Relaxed structures: CdGa4Sb4Se

In CdGa4Sb4Se, every Sb atom was replaced by P or Bi. Each began in the structure of CdGa4Sb4Se, and the atoms and the lattice relaxed within its symmetry.

CdGa4Sb4Se (R3m), relaxed in BEEF-vdW (VASP):
{"group": "R3m", "cell": {"a": 4.422, "c": 54.267}, "sites": [["Cd", "3a", 0, 0, 0], ["Ga", "3a", 0, 0, 0.1982], ["Ga", "3a", 0, 0, 0.3986], ["Ga", "3a", 0, 0, 0.598], ["Ga", "3a", 0, 0, 0.7982], ["Sb", "3a", 0, 0, 0.1481], ["Sb", "3a", 0, 0, 0.548], ["Sb", "3a", 0, 0, 0.7481], ["Sb", "3a", 0, 0, 0.9478], ["Se", "3a", 0, 0, 0.3526]]}

CdGa4Sb4Se (R3m), relaxed in r2SCAN+SOC (our DFT code):
{"group": "R3m", "cell": {"a": 4.334, "c": 53.229}, "sites": [["Cd", "3a", 0, 0, 0], ["Ga", "3a", 0, 0, 0.2018], ["Ga", "3a", 0, 0, 0.4021], ["Ga", "3a", 0, 0, 0.6014], ["Ga", "3a", 0, 0, 0.8019], ["Sb", "3a", 0, 0, 0.0522], ["Sb", "3a", 0, 0, 0.2519], ["Sb", "3a", 0, 0, 0.4521], ["Sb", "3a", 0, 0, 0.8519], ["Se", "3a", 0, 0, 0.6473]]}

CdGa4Sb4Se (R3m), relaxed in HISS (our DFT code):
{"group": "R3m", "cell": {"a": 4.307, "c": 52.968}, "sites": [["Cd", "3a", 0, 0, 0], ["Ga", "3a", 0, 0, 0.1981], ["Ga", "3a", 0, 0, 0.3987], ["Ga", "3a", 0, 0, 0.5979], ["Ga", "3a", 0, 0, 0.7982], ["Sb", "3a", 0, 0, 0.148], ["Sb", "3a", 0, 0, 0.5479], ["Sb", "3a", 0, 0, 0.7482], ["Sb", "3a", 0, 0, 0.9478], ["Se", "3a", 0, 0, 0.3528]]}

CdGa4Sb4Se (R3m), relaxed in LDA (CP2K):
{"group": "R3m", "cell": {"a": 4.279, "c": 52.502}, "sites": [["Cd", "3a", 0, 0, 0.0001], ["Ga", "3a", 0, 0, 0.1982], ["Ga", "3a", 0, 0, 0.3986], ["Ga", "3a", 0, 0, 0.5981], ["Ga", "3a", 0, 0, 0.7982], ["Sb", "3a", 0, 0, 0.1481], ["Sb", "3a", 0, 0, 0.548], ["Sb", "3a", 0, 0, 0.7481], ["Sb", "3a", 0, 0, 0.948], ["Se", "3a", 0, 0, 0.3523]]}

CdGa4P4Se (R3m), relaxed in BEEF-vdW (VASP):
{"group": "R3m", "cell": {"a": 3.958, "c": 49.839}, "sites": [["Cd", "3a", 0, 0, 0.9941], ["Ga", "3a", 0, 0, 0.1977], ["Ga", "3a", 0, 0, 0.4041], ["Ga", "3a", 0, 0, 0.5946], ["Ga", "3a", 0, 0, 0.8007], ["P", "3a", 0, 0, 0.1494], ["P", "3a", 0, 0, 0.5464], ["P", "3a", 0, 0, 0.7524], ["P", "3a", 0, 0, 0.9433], ["Se", "3a", 0, 0, 0.3548]]}

CdGa4P4Se (R3m), relaxed in HISS (our DFT code):
{"group": "R3m", "cell": {"a": 3.889, "c": 48.929}, "sites": [["Cd", "3a", 0, 0, 0.9944], ["Ga", "3a", 0, 0, 0.1977], ["Ga", "3a", 0, 0, 0.4038], ["Ga", "3a", 0, 0, 0.5948], ["Ga", "3a", 0, 0, 0.8006], ["P", "3a", 0, 0, 0.1493], ["P", "3a", 0, 0, 0.5464], ["P", "3a", 0, 0, 0.7522], ["P", "3a", 0, 0, 0.9436], ["Se", "3a", 0, 0, 0.3547]]}

CdGa4P4Se (R3m), relaxed in LDA (CP2K):
{"group": "R3m", "cell": {"a": 3.87, "c": 48.615}, "sites": [["Cd", "3a", 0, 0, 0.9944], ["Ga", "3a", 0, 0, 0.1978], ["Ga", "3a", 0, 0, 0.4037], ["Ga", "3a", 0, 0, 0.5949], ["Ga", "3a", 0, 0, 0.8006], ["P", "3a", 0, 0, 0.1494], ["P", "3a", 0, 0, 0.5465], ["P", "3a", 0, 0, 0.7522], ["P", "3a", 0, 0, 0.9437], ["Se", "3a", 0, 0, 0.3543]]}

CdGa4Bi4Se (R3m), relaxed in BEEF-vdW (VASP):
{"group": "R3m", "cell": {"a": 4.586, "c": 55.762}, "sites": [["Bi", "3a", 0, 0, 0.1475], ["Bi", "3a", 0, 0, 0.5485], ["Bi", "3a", 0, 0, 0.7468], ["Bi", "3a", 0, 0, 0.9492], ["Cd", "3a", 0, 0, 0.0019], ["Ga", "3a", 0, 0, 0.1982], ["Ga", "3a", 0, 0, 0.397], ["Ga", "3a", 0, 0, 0.5992], ["Ga", "3a", 0, 0, 0.7974], ["Se", "3a", 0, 0, 0.3519]]}

CdGa4Bi4Se (R3m), relaxed in r2SCAN+SOC (our DFT code):
{"group": "R3m", "cell": {"a": 4.485, "c": 54.623}, "sites": [["Bi", "3a", 0, 0, 0.1476], ["Bi", "3a", 0, 0, 0.5484], ["Bi", "3a", 0, 0, 0.7469], ["Bi", "3a", 0, 0, 0.9492], ["Cd", "3a", 0, 0, 0.0019], ["Ga", "3a", 0, 0, 0.1982], ["Ga", "3a", 0, 0, 0.397], ["Ga", "3a", 0, 0, 0.599], ["Ga", "3a", 0, 0, 0.7974], ["Se", "3a", 0, 0, 0.3518]]}

CdGa4Bi4Se (R3m), relaxed in HSE06 (our DFT code):
{"group": "R3m", "cell": {"a": 4.466, "c": 54.676}, "sites": [["Bi", "3a", 0, 0, 0.051], ["Bi", "3a", 0, 0, 0.2529], ["Bi", "3a", 0, 0, 0.4516], ["Bi", "3a", 0, 0, 0.8523], ["Cd", "3a", 0, 0, 0.9985], ["Ga", "3a", 0, 0, 0.2025], ["Ga", "3a", 0, 0, 0.4012], ["Ga", "3a", 0, 0, 0.6029], ["Ga", "3a", 0, 0, 0.8018], ["Se", "3a", 0, 0, 0.6479]]}

CdGa4Bi4Se (R3m), relaxed in HISS (our DFT code):
{"group": "R3m", "cell": {"a": 4.428, "c": 54.237}, "sites": [["Bi", "3a", 0, 0, 0.0511], ["Bi", "3a", 0, 0, 0.2528], ["Bi", "3a", 0, 0, 0.4517], ["Bi", "3a", 0, 0, 0.8523], ["Cd", "3a", 0, 0, 0.9986], ["Ga", "3a", 0, 0, 0.2023], ["Ga", "3a", 0, 0, 0.4013], ["Ga", "3a", 0, 0, 0.6028], ["Ga", "3a", 0, 0, 0.8018], ["Se", "3a", 0, 0, 0.6478]]}

CdGa4Bi4Se (R3m), relaxed in LDA (CP2K):
{"group": "R3m", "cell": {"a": 4.402, "c": 53.605}, "sites": [["Bi", "3a", 0, 0, 0.0508], ["Bi", "3a", 0, 0, 0.2531], ["Bi", "3a", 0, 0, 0.4516], ["Bi", "3a", 0, 0, 0.8524], ["Cd", "3a", 0, 0, 0.9982], ["Ga", "3a", 0, 0, 0.2025], ["Ga", "3a", 0, 0, 0.401], ["Ga", "3a", 0, 0, 0.6027], ["Ga", "3a", 0, 0, 0.8019], ["Se", "3a", 0, 0, 0.6483]]}

CdGa4Bi4Se (R3m), held on the lattice of CdGa4Sb4Se, relaxed in r2SCAN (our DFT code):
{"group": "R3m", "cell": {"a": 4.334, "c": 53.232}, "sites": [["Bi", "3a", 0, 0, 0.0508], ["Bi", "3a", 0, 0, 0.2528], ["Bi", "3a", 0, 0, 0.4515], ["Bi", "3a", 0, 0, 0.8522], ["Cd", "3a", 0, 0, 0.9984], ["Ga", "3a", 0, 0, 0.2026], ["Ga", "3a", 0, 0, 0.4012], ["Ga", "3a", 0, 0, 0.6029], ["Ga", "3a", 0, 0, 0.8019], ["Se", "3a", 0, 0, 0.6482]]}

CdGa4Bi4Se (R3m), held on the lattice of CdGa4Sb4Se, relaxed in PBEsol (our DFT code):
{"group": "R3m", "cell": {"a": 4.317, "c": 52.938}, "sites": [["Bi", "3a", 0, 0, 0.1477], ["Bi", "3a", 0, 0, 0.5486], ["Bi", "3a", 0, 0, 0.7469], ["Bi", "3a", 0, 0, 0.9496], ["Cd", "3a", 0, 0, 0.0021], ["Ga", "3a", 0, 0, 0.198], ["Ga", "3a", 0, 0, 0.397], ["Ga", "3a", 0, 0, 0.599], ["Ga", "3a", 0, 0, 0.7972], ["Se", "3a", 0, 0, 0.3514]]}

CdGa4Bi4Se (R3m), held on the lattice of CdGa4Sb4Se, relaxed in BEEF-vdW (VASP):
{"group": "R3m", "cell": {"a": 4.422, "c": 54.265}, "sites": [["Bi", "3a", 0, 0, 0.1477], ["Bi", "3a", 0, 0, 0.5485], ["Bi", "3a", 0, 0, 0.747], ["Bi", "3a", 0, 0, 0.9493], ["Cd", "3a", 0, 0, 0.0018], ["Ga", "3a", 0, 0, 0.198], ["Ga", "3a", 0, 0, 0.3971], ["Ga", "3a", 0, 0, 0.5989], ["Ga", "3a", 0, 0, 0.7973], ["Se", "3a", 0, 0, 0.3518]]}

CdGa4Bi4Se (R3m), held on the lattice of CdGa4Sb4Se, relaxed in HSE06 (our DFT code):
{"group": "R3m", "cell": {"a": 4.339, "c": 53.305}, "sites": [["Bi", "3a", 0, 0, 0.051], ["Bi", "3a", 0, 0, 0.2528], ["Bi", "3a", 0, 0, 0.4516], ["Bi", "3a", 0, 0, 0.8522], ["Cd", "3a", 0, 0, 0.9986], ["Ga", "3a", 0, 0, 0.2024], ["Ga", "3a", 0, 0, 0.4013], ["Ga", "3a", 0, 0, 0.6028], ["Ga", "3a", 0, 0, 0.8018], ["Se", "3a", 0, 0, 0.6481]]}

CdGa4Bi4Se (R3m), held on the lattice of CdGa4Sb4Se, relaxed in HISS (our DFT code):
{"group": "R3m", "cell": {"a": 4.307, "c": 52.967}, "sites": [["Bi", "3a", 0, 0, 0.051], ["Bi", "3a", 0, 0, 0.2527], ["Bi", "3a", 0, 0, 0.4516], ["Bi", "3a", 0, 0, 0.8522], ["Cd", "3a", 0, 0, 0.9986], ["Ga", "3a", 0, 0, 0.2024], ["Ga", "3a", 0, 0, 0.4013], ["Ga", "3a", 0, 0, 0.6028], ["Ga", "3a", 0, 0, 0.8018], ["Se", "3a", 0, 0, 0.648]]}

CdGa4Bi4Se (R3m), held on the lattice of CdGa4Sb4Se, relaxed in LDA (CP2K):
{"group": "R3m", "cell": {"a": 4.28, "c": 52.501}, "sites": [["Bi", "3a", 0, 0, 0.1478], ["Bi", "3a", 0, 0, 0.5485], ["Bi", "3a", 0, 0, 0.747], ["Bi", "3a", 0, 0, 0.9493], ["Cd", "3a", 0, 0, 0.0017], ["Ga", "3a", 0, 0, 0.1981], ["Ga", "3a", 0, 0, 0.3972], ["Ga", "3a", 0, 0, 0.5989], ["Ga", "3a", 0, 0, 0.7974], ["Se", "3a", 0, 0, 0.3516]]}
